Relaxed structures from a DFT study of interstitial O at the coincidence interface of tetragonal MoSi2(110) with β-Si3N4(0001)

They can include metastable forms and reference structures, such as a clean host or a free molecule. Learned potentials proposed many of the starting structures, and made any amorphous part.

A slab (Mo18N32OSi60), relaxed in r2SCAN with the first 23 atoms held:
111
Lattice="6.7653 3.9183 0 -6.7868 3.9183 0 0 0 36.77" pbc="T T F"
N -0.237 2.461 15.292
N -4.623 2.764 15.269
Si 3.913 4.116 15.349
N -2.154 6.42 15.278
Si 1.504 2.248 15.356
Si 1.093 5.274 15.412
N 2.167 3.876 15.477
N 2.047 1.276 16.677
Si -4.085 3.576 16.692
N 4.467 5.071 16.654
Si -1.153 2.476 16.771
N -2.33 3.887 16.775
N 0.05 5.395 16.824
Si -1.728 5.633 16.766
Si 1.743 1.267 18.424
Si 4.189 4.919 18.395
Si -0.14 4.968 18.615
Si -2.494 3.752 18.793
Mo 1.912 6.416 18.927
Mo -0.333 2.449 19.139
Si 2.005 3.74 19.099
Si 6.443 3.812 19.066
Mo -2.563 6.351 19.054
N 2.169 3.867 6.498
N -0.301 2.464 6.699
N -4.592 2.795 6.699
N -2.16 6.349 6.703
Si 1.282 2.417 6.935
Si 3.868 3.822 6.936
Si 1.354 5.358 6.942
Si -1.312 2.447 8.045
Si -4.105 3.682 8.044
Si -1.639 5.48 8.048
N 1.976 1.417 8.137
N -2.353 3.869 8.073
N 4.38 4.926 8.137
N 0.143 5.256 8.146
N 2.169 3.867 9.543
Si 1.424 2.241 9.604
N -0.336 2.396 9.563
N -4.634 2.863 9.563
Si 3.951 4.034 9.604
Si 1.13 5.325 9.614
N -2.081 6.353 9.566
N 1.94 1.387 11.025
Si -1.309 2.441 11.001
Si -4.111 3.687 10.997
N -2.352 3.871 11.017
N 4.431 4.91 11.022
N 0.135 5.307 11.041
Si -1.632 5.486 11.004
N -0.31 2.425 12.444
N -4.625 2.834 12.44
N -2.109 6.364 12.444
Si 1.453 2.251 12.467
N 2.172 3.871 12.489
Si 3.936 4.058 12.466
Si 1.123 5.301 12.49
N 1.958 1.383 13.893
Si -1.289 2.448 13.892
Si -4.109 3.679 13.871
N -2.347 3.876 13.938
N 4.435 4.931 13.885
N 0.124 5.307 13.933
Si -1.637 5.502 13.889
Si -3.727 3.093 21.124
Si 5.298 3.089 21.207
Si -3.717 5.694 21.209
Si 0.8 5.721 21.201
Mo 0.809 0.472 21.289
Si -1.465 1.788 21.255
Si 0.806 3.095 21.255
Mo -1.459 4.4 21.273
Mo 3.049 4.416 21.295
Si 1.936 1.134 23.495
Mo -0.324 2.438 23.528
Mo 4.191 2.443 23.519
Si -2.576 3.755 23.453
Si 1.944 3.758 23.474
Si 6.461 3.753 23.467
Si -0.342 5.048 23.481
Si 4.182 5.054 23.51
Mo 1.928 6.365 23.514
Si -3.712 3.095 25.746
Si 5.321 3.091 25.746
Mo 0.813 0.487 25.767
Si -1.442 1.796 25.771
Si 3.076 1.792 25.754
Si 0.799 3.094 25.758
Mo -1.453 4.399 25.759
Mo 3.064 4.4 25.764
Si 0.811 5.714 25.751
Si 1.926 1.123 28.037
Mo -0.332 2.441 28.038
Mo 4.2 2.436 27.991
Si 1.935 3.739 28.026
Si 6.465 3.761 28.033
Si -0.33 5.05 28.004
Mo 1.939 6.362 27.996
Si -2.575 3.763 28.063
Si 4.17 5.053 28.053
Mo 3.032 4.345 30.155
Mo -5.972 4.368 30.201
Mo -1.452 4.48 30.203
Si 0.775 5.718 30.216
Si -1.418 1.626 30.345
Si 3.066 1.777 30.254
Si 0.813 3.019 30.322
Si -1.49 6.979 30.254
Si -3.805 2.983 30.413
O -2.209 2.884 31.32

A slab (Mo18N32OSi60), relaxed in r2SCAN with the first 23 atoms held:
111
Lattice="6.7653 3.9183 0 -6.7868 3.9183 0 0 0 36.77" pbc="T T F"
N -0.237 2.461 15.292
N -4.623 2.764 15.269
Si 3.913 4.116 15.349
N -2.154 6.42 15.278
Si 1.504 2.248 15.356
Si 1.093 5.274 15.412
N 2.167 3.876 15.477
N 2.047 1.276 16.677
Si -4.085 3.576 16.692
N 4.467 5.071 16.654
Si -1.153 2.476 16.771
N -2.33 3.887 16.775
N 0.05 5.395 16.824
Si -1.728 5.633 16.766
Si 1.743 1.267 18.424
Si 4.189 4.919 18.395
Si -0.14 4.968 18.615
Si -2.494 3.752 18.793
Mo 1.912 6.416 18.927
Mo -0.333 2.449 19.139
Si 2.005 3.74 19.099
Si 6.443 3.812 19.066
Mo -2.563 6.351 19.054
O 1.7 1.266 5.34
N 2.173 3.815 6.507
Si 1.371 2.161 6.595
N -2.12 6.348 6.736
N -0.271 2.511 6.769
N -4.575 2.701 6.777
Si 3.834 3.799 6.911
Si 1.363 5.25 6.945
N 1.944 1.383 8.121
Si -1.316 2.433 8.069
Si -4.135 3.689 8.055
N -2.363 3.855 8.101
N 4.399 4.895 8.126
Si -1.632 5.463 8.066
N 0.138 5.217 8.158
Si 1.419 2.226 9.538
N -0.343 2.392 9.576
N -4.637 2.847 9.586
N 2.178 3.857 9.557
Si 3.953 4.018 9.597
Si 1.141 5.307 9.617
N -2.075 6.34 9.581
N 1.931 1.391 11.011
Si -1.31 2.432 11.002
Si -4.126 3.693 10.996
N -2.357 3.864 11.027
N 4.433 4.899 11.024
N 0.138 5.293 11.05
Si -1.627 5.478 11.008
Si 1.453 2.249 12.449
N -0.313 2.423 12.45
N -4.629 2.835 12.449
N 2.173 3.869 12.503
Si 3.935 4.053 12.462
Si 1.125 5.297 12.49
N -2.107 6.359 12.452
N 1.957 1.385 13.895
Si -1.291 2.444 13.886
Si -4.112 3.684 13.866
N -2.348 3.875 13.949
N 4.435 4.929 13.89
N 0.125 5.304 13.941
Si -1.634 5.499 13.886
Si -3.727 3.094 21.123
Si 5.298 3.088 21.207
Si -3.718 5.694 21.208
Si 0.8 5.721 21.199
Mo 0.808 0.472 21.292
Si -1.465 1.787 21.253
Si 0.807 3.094 21.254
Mo -1.46 4.4 21.274
Mo 3.049 4.416 21.296
Si 1.935 1.134 23.496
Mo -0.325 2.44 23.528
Mo 4.19 2.444 23.521
Si -2.576 3.756 23.454
Si 1.943 3.758 23.472
Si 6.46 3.753 23.468
Si -0.342 5.049 23.477
Si 4.18 5.054 23.508
Mo 1.927 6.364 23.514
Si -3.717 3.094 25.744
Si 0.805 5.713 25.746
Mo 0.814 0.485 25.767
Si -1.442 1.795 25.759
Si 3.076 1.794 25.754
Si 0.802 3.095 25.757
Si 5.32 3.092 25.753
Mo -1.455 4.403 25.764
Mo 3.061 4.402 25.769
Si 1.926 1.127 28.037
Mo -0.321 2.444 28.009
Mo 4.197 2.443 28.008
Si -2.567 3.759 28.037
Si 1.95 3.759 28.041
Si 6.468 3.759 28.039
Si -0.344 5.046 28.035
Si 4.173 5.046 28.038
Mo 1.927 6.362 28.005
Mo 0.814 0.483 30.199
Mo -1.456 4.402 30.198
Mo 3.061 4.403 30.199
Si -1.427 1.81 30.273
Si 3.091 1.81 30.272
Si -3.733 3.076 30.272
Si 0.784 3.075 30.275
Si 5.301 3.076 30.274
Si 0.822 5.729 30.269

A slab (Mo18N32OSi60), relaxed in r2SCAN with the first 23 atoms held:
111
Lattice="6.7653 3.9183 0 -6.7868 3.9183 0 0 0 36.77" pbc="T T F"
N -0.237 2.461 15.292
N -4.623 2.764 15.269
Si 3.913 4.116 15.349
N -2.154 6.42 15.278
Si 1.504 2.248 15.356
Si 1.093 5.274 15.412
N 2.167 3.876 15.477
N 2.047 1.276 16.677
Si -4.085 3.576 16.692
N 4.467 5.071 16.654
Si -1.153 2.476 16.771
N -2.33 3.887 16.775
N 0.05 5.395 16.824
Si -1.728 5.633 16.766
Si 1.743 1.267 18.424
Si 4.189 4.919 18.395
Si -0.14 4.968 18.615
Si -2.494 3.752 18.793
Mo 1.912 6.416 18.927
Mo -0.333 2.449 19.139
Si 2.005 3.74 19.099
Si 6.443 3.812 19.066
Mo -2.563 6.351 19.054
O -0.803 1.017 5.985
N 1.854 3.838 6.312
N -0.456 2.277 6.677
N -4.725 2.785 6.725
N -1.947 6.324 6.685
Si 1.258 2.441 6.872
Si 4.97 3.983 6.864
Si 1.293 5.281 6.888
Si -4.194 3.663 8.024
N 1.902 1.42 8.085
N -2.427 3.88 8.084
Si -1.64 5.452 8.073
Si -1.389 2.515 8.175
N 4.52 4.908 8.199
N 0.115 5.165 8.188
N 2.18 3.875 9.542
Si 1.44 2.265 9.582
N -0.322 2.47 9.581
N -4.661 2.859 9.564
Si 3.938 4.012 9.585
Si 1.115 5.306 9.611
N -2.109 6.332 9.569
N 1.93 1.391 11.004
Si -1.313 2.442 11.023
Si -4.126 3.685 10.991
N -2.363 3.864 11.02
N 4.437 4.901 11.011
Si -1.637 5.482 11.01
N 0.128 5.303 11.05
N -4.631 2.837 12.439
N -2.115 6.361 12.447
Si 1.455 2.253 12.46
N -0.31 2.422 12.451
N 2.171 3.873 12.487
Si 3.936 4.059 12.46
Si 1.118 5.302 12.491
N 1.958 1.384 13.888
Si -1.291 2.446 13.897
Si -4.111 3.679 13.87
N -2.348 3.875 13.938
N 4.434 4.931 13.883
N 0.123 5.306 13.936
Si -1.638 5.502 13.89
Si -3.728 3.094 21.124
Si 5.297 3.089 21.207
Si -3.718 5.694 21.209
Si 0.799 5.722 21.201
Mo 0.807 0.472 21.291
Si -1.466 1.788 21.253
Si 0.805 3.095 21.255
Mo -1.461 4.4 21.274
Mo 3.048 4.416 21.296
Si 1.934 1.134 23.497
Mo -0.326 2.44 23.528
Mo 4.189 2.444 23.522
Si -2.577 3.756 23.455
Si 1.942 3.758 23.473
Si 6.459 3.753 23.468
Si -0.343 5.049 23.478
Si 4.179 5.054 23.509
Mo 1.926 6.364 23.515
Si -3.718 3.094 25.745
Si 0.804 5.714 25.747
Mo 0.812 0.485 25.767
Si -1.443 1.795 25.76
Si 3.075 1.794 25.755
Si 0.801 3.095 25.758
Si 5.318 3.092 25.753
Mo -1.456 4.403 25.764
Mo 3.06 4.402 25.769
Si 1.925 1.127 28.037
Mo -0.322 2.444 28.009
Mo 4.195 2.443 28.009
Si -2.569 3.759 28.037
Si 1.949 3.759 28.041
Si 6.466 3.759 28.039
Si -0.346 5.046 28.035
Si 4.172 5.046 28.038
Mo 1.926 6.362 28.006
Mo 0.812 0.483 30.199
Mo -1.457 4.402 30.199
Mo 3.06 4.403 30.2
Si -1.428 1.811 30.274
Si 3.09 1.81 30.273
Si -3.735 3.076 30.272
Si 0.782 3.075 30.275
Si 5.299 3.076 30.274
Si 0.82 5.729 30.27

A slab (Mo18N32Si60), relaxed in r2SCAN with the first 23 atoms held:
110
Lattice="6.7653 3.9183 0 -6.7868 3.9183 0 0 0 36.77" pbc="T T F"
N -0.237 2.461 15.292
N -4.623 2.764 15.269
Si 3.913 4.116 15.349
N -2.154 6.42 15.278
Si 1.504 2.248 15.356
Si 1.093 5.274 15.412
N 2.167 3.876 15.477
N 2.047 1.276 16.677
Si -4.085 3.576 16.692
N 4.467 5.071 16.654
Si -1.153 2.476 16.771
N -2.33 3.887 16.775
N 0.05 5.395 16.824
Si -1.728 5.633 16.766
Si 1.743 1.267 18.424
Si 4.189 4.919 18.395
Si -0.14 4.968 18.615
Si -2.494 3.752 18.793
Mo 1.912 6.416 18.927
Mo -0.333 2.449 19.139
Si 2.005 3.74 19.099
Si 6.443 3.812 19.066
Mo -2.563 6.351 19.054
N 1.424 3.702 6.274
N -1.627 6.563 6.718
N 2.036 6.594 6.734
N -0.558 1.715 6.755
Si 1.062 2.238 6.835
Si 1.209 5.206 6.906
Si 5.288 4.207 7.055
Si -4.189 3.623 7.994
N -2.398 3.924 7.956
N 1.9 1.383 8.07
Si -1.597 5.526 8.058
Si -1.427 2.51 8.175
N 4.39 4.965 8.271
N 0.106 5.171 8.255
Si 1.437 2.249 9.561
N -0.331 2.453 9.557
N -4.633 2.847 9.56
N 2.151 3.858 9.561
Si 3.892 4.017 9.614
Si 1.12 5.305 9.633
N -2.129 6.344 9.563
N 1.923 1.384 10.995
Si -1.317 2.432 11.014
Si -4.122 3.685 10.984
N -2.357 3.864 10.99
N 4.425 4.898 11.032
Si -1.638 5.486 11.002
N 0.126 5.32 11.064
N -0.312 2.42 12.442
N -4.626 2.838 12.437
N -2.123 6.356 12.445
Si 1.453 2.251 12.453
N 2.167 3.872 12.493
Si 3.932 4.056 12.472
Si 1.118 5.306 12.498
N 1.956 1.384 13.885
Si -1.289 2.445 13.894
Si -4.111 3.68 13.869
N -2.347 3.874 13.932
N 4.436 4.929 13.889
N 0.122 5.309 13.94
Si -1.639 5.501 13.89
Si -3.727 3.094 21.124
Si 5.297 3.088 21.207
Si -3.718 5.694 21.209
Si 0.799 5.721 21.201
Mo 0.808 0.472 21.291
Si -1.466 1.788 21.253
Si 0.805 3.095 21.254
Mo -1.461 4.4 21.274
Mo 3.048 4.416 21.296
Si 1.935 1.133 23.497
Mo -0.325 2.439 23.528
Mo 4.19 2.443 23.522
Si -2.577 3.755 23.455
Si 1.943 3.758 23.473
Si 6.459 3.752 23.468
Si -0.343 5.048 23.478
Si 4.18 5.053 23.509
Mo 1.927 6.364 23.515
Si -3.717 3.093 25.745
Si 0.805 5.712 25.747
Mo 0.813 0.483 25.767
Si -1.442 1.794 25.76
Si 3.075 1.792 25.755
Si 0.802 3.094 25.758
Si 5.319 3.09 25.753
Mo -1.455 4.402 25.764
Mo 3.061 4.401 25.769
Si 1.926 1.125 28.037
Mo -0.321 2.442 28.009
Mo 4.196 2.441 28.009
Si -2.568 3.757 28.037
Si 1.95 3.757 28.041
Si 6.467 3.757 28.039
Si -0.344 5.044 28.035
Si 4.173 5.044 28.038
Mo 1.927 6.36 28.006
Mo 0.814 0.481 30.199
Mo -1.456 4.4 30.199
Mo 3.061 4.401 30.2
Si -1.427 1.808 30.274
Si 3.091 1.808 30.273
Si -3.734 3.074 30.272
Si 0.783 3.073 30.275
Si 5.301 3.074 30.274
Si 0.821 5.727 30.27

A slab (Mo18N32OSi60), relaxed in r2SCAN with the first 23 atoms held:
111
Lattice="6.7653 3.9183 0 -6.7868 3.9183 0 0 0 36.77" pbc="T T F"
N -0.237 2.461 15.292
N -4.623 2.764 15.269
Si 3.913 4.116 15.349
N -2.154 6.42 15.278
Si 1.504 2.248 15.356
Si 1.093 5.274 15.412
N 2.167 3.876 15.477
N 2.047 1.276 16.677
Si -4.085 3.576 16.692
N 4.467 5.071 16.654
Si -1.153 2.476 16.771
N -2.33 3.887 16.775
N 0.05 5.395 16.824
Si -1.728 5.633 16.766
Si 1.743 1.267 18.424
Si 4.189 4.919 18.395
Si -0.14 4.968 18.615
Si -2.494 3.752 18.793
Mo 1.912 6.416 18.927
Mo -0.333 2.449 19.139
Si 2.005 3.74 19.099
Si 6.443 3.812 19.066
Mo -2.563 6.351 19.054
O -0.759 5.729 6.238
N 1.899 4.241 6.421
N -4.9 2.95 6.776
Si 0.786 5.572 6.808
N 0.091 2.342 6.909
N 3.654 2.517 6.882
Si 3.531 4.181 6.894
Si 1.776 2.508 6.976
Si -1.67 5.499 7.721
N -2.333 3.835 7.883
Si -1.183 2.484 8.043
Si -4.104 3.625 8.076
N 4.445 4.98 8.084
N 1.952 1.317 8.276
N 0.073 5.241 8.353
N 2.194 3.833 9.52
Si 3.983 4.011 9.547
N -2.078 6.354 9.466
Si 1.412 2.224 9.649
N -0.332 2.41 9.607
N -4.56 2.8 9.601
Si 1.149 5.296 9.64
Si -1.598 5.503 10.917
Si -1.323 2.44 11.007
Si -4.096 3.682 11.007
N -2.342 3.885 10.985
N 4.435 4.897 10.998
N 1.925 1.368 11.069
N 0.16 5.309 11.081
Si 3.941 4.046 12.441
N -2.098 6.358 12.408
Si 1.447 2.249 12.482
N -0.319 2.423 12.456
N -4.603 2.829 12.459
N 2.173 3.865 12.5
Si 1.131 5.303 12.505
N 1.958 1.382 13.91
Si -1.296 2.443 13.888
Si -4.104 3.684 13.871
N -2.345 3.88 13.943
N 4.434 4.923 13.882
N 0.126 5.312 13.948
Si -1.633 5.508 13.861
Si -3.727 3.094 21.123
Si 5.298 3.088 21.207
Si -3.718 5.694 21.208
Si 0.8 5.721 21.199
Mo 0.808 0.472 21.292
Si -1.465 1.787 21.253
Si 0.807 3.094 21.254
Mo -1.46 4.4 21.274
Mo 3.049 4.416 21.296
Si 1.935 1.134 23.496
Mo -0.325 2.44 23.528
Mo 4.19 2.444 23.521
Si -2.576 3.756 23.454
Si 1.943 3.758 23.472
Si 6.46 3.753 23.468
Si -0.342 5.049 23.477
Si 4.181 5.054 23.508
Mo 1.927 6.364 23.514
Si -3.717 3.094 25.744
Si 0.805 5.713 25.746
Mo 0.814 0.484 25.767
Si -1.442 1.795 25.759
Si 3.076 1.794 25.754
Si 0.802 3.095 25.757
Si 5.32 3.091 25.753
Mo -1.455 4.403 25.763
Mo 3.061 4.402 25.769
Si 1.926 1.127 28.037
Mo -0.321 2.443 28.009
Mo 4.197 2.443 28.008
Si -2.568 3.758 28.037
Si 1.95 3.759 28.041
Si 6.467 3.758 28.039
Si -0.344 5.046 28.035
Si 4.173 5.046 28.038
Mo 1.927 6.361 28.005
Mo 0.814 0.483 30.198
Mo -1.456 4.402 30.198
Mo 3.061 4.402 30.199
Si -1.427 1.81 30.273
Si 3.091 1.81 30.272
Si -3.734 3.076 30.272
Si 0.783 3.075 30.275
Si 5.301 3.075 30.273
Si 0.822 5.728 30.269

A slab (Mo18N32OSi60), relaxed in r2SCAN with the first 23 atoms held:
111
Lattice="6.7653 3.9183 0 -6.7868 3.9183 0 0 0 36.77" pbc="T T F"
N -0.237 2.461 15.292
N -4.623 2.764 15.269
Si 3.913 4.116 15.349
N -2.154 6.42 15.278
Si 1.504 2.248 15.356
Si 1.093 5.274 15.412
N 2.167 3.876 15.477
N 2.047 1.276 16.677
Si -4.085 3.576 16.692
N 4.467 5.071 16.654
Si -1.153 2.476 16.771
N -2.33 3.887 16.775
N 0.05 5.395 16.824
Si -1.728 5.633 16.766
Si 1.743 1.267 18.424
Si 4.189 4.919 18.395
Si -0.14 4.968 18.615
Si -2.494 3.752 18.793
Mo 1.912 6.416 18.927
Mo -0.333 2.449 19.139
Si 2.005 3.74 19.099
Si 6.443 3.812 19.066
Mo -2.563 6.351 19.054
O 3.127 4.185 5.639
N 1.846 3.937 6.306
N -0.39 2.352 6.692
N -4.728 2.869 6.705
N -1.917 6.316 6.707
Si 4.29 3.883 6.78
Si 1.203 2.397 6.888
Si 1.205 5.438 6.918
Si -4.145 3.696 8.036
N 1.984 1.467 8.1
Si -1.344 2.439 8.075
N -2.388 3.856 8.077
N 4.405 4.894 8.142
Si -1.625 5.441 8.099
N 0.129 5.196 8.209
Si 1.428 2.26 9.59
N -0.337 2.405 9.564
N -4.649 2.871 9.561
N 2.173 3.87 9.552
Si 3.942 4.01 9.587
Si 1.14 5.314 9.633
N -2.1 6.33 9.577
N 1.938 1.391 11.011
Si -1.311 2.431 11.005
Si -4.115 3.689 10.995
N -2.353 3.862 11.021
N 4.43 4.898 11.009
Si -1.632 5.478 11.017
N 0.135 5.304 11.054
N -0.311 2.418 12.444
N -4.626 2.836 12.44
N -2.112 6.361 12.449
Si 1.453 2.25 12.462
N 2.171 3.87 12.491
Si 3.936 4.056 12.461
Si 1.123 5.301 12.497
N 1.958 1.383 13.89
Si -1.289 2.445 13.892
Si -4.109 3.679 13.871
N -2.346 3.875 13.939
N 4.434 4.93 13.882
N 0.123 5.306 13.937
Si -1.637 5.501 13.893
Si -3.727 3.094 21.124
Si 5.297 3.089 21.207
Si -3.718 5.695 21.209
Si 0.799 5.722 21.201
Mo 0.808 0.473 21.291
Si -1.466 1.788 21.253
Si 0.806 3.095 21.254
Mo -1.461 4.4 21.274
Mo 3.048 4.416 21.296
Si 1.935 1.135 23.497
Mo -0.325 2.44 23.528
Mo 4.19 2.444 23.522
Si -2.577 3.756 23.455
Si 1.942 3.759 23.473
Si 6.459 3.753 23.468
Si -0.343 5.049 23.478
Si 4.18 5.055 23.509
Mo 1.926 6.365 23.514
Si -3.717 3.095 25.745
Si 0.805 5.714 25.747
Mo 0.813 0.485 25.767
Si -1.443 1.796 25.76
Si 3.075 1.794 25.755
Si 0.802 3.096 25.758
Si 5.319 3.092 25.753
Mo -1.456 4.404 25.764
Mo 3.061 4.403 25.769
Si 1.925 1.128 28.037
Mo -0.322 2.444 28.009
Mo 4.196 2.443 28.009
Si -2.568 3.759 28.037
Si 1.949 3.76 28.041
Si 6.467 3.759 28.039
Si -0.345 5.047 28.035
Si 4.172 5.047 28.038
Mo 1.926 6.362 28.006
Mo 0.813 0.484 30.199
Mo -1.457 4.403 30.199
Mo 3.06 4.403 30.2
Si -1.427 1.811 30.274
Si 3.09 1.811 30.273
Si -3.734 3.077 30.272
Si 0.782 3.076 30.275
Si 5.3 3.076 30.274
Si 0.821 5.729 30.27
